Relaxed structures from a DFT study of gaseous GaH2; name: gallium dihydride

They can include metastable forms and fragments. An ion may have rearranged or come apart. Learned potentials proposed many of the starting structures.

The neutral form of GaH2 (1 Ga and 2 H atoms, doublet), relaxed in ωB97X-D3(BJ):
3
pbc="F F F"
Ga 0.219 0.44 0.187
H -1.27 0.065 0.594
H 1.051 -0.505 -0.781

The cation of GaH2 (1 Ga and 2 H atoms, charge +1, singlet), relaxed in ωB97X-D3(BJ):
3
pbc="F F F"
Ga 0 -0.001 0
H -1.289 0.282 0.756
H 1.289 -0.281 -0.756

The anion of GaH2 (1 Ga and 2 H atoms, charge -1, singlet), relaxed in ωB97X-D3(BJ):
3
pbc="F F F"
Ga 0.709 -0.161 0.273
H -0.641 0.641 0.938
H -0.068 -0.481 -1.211
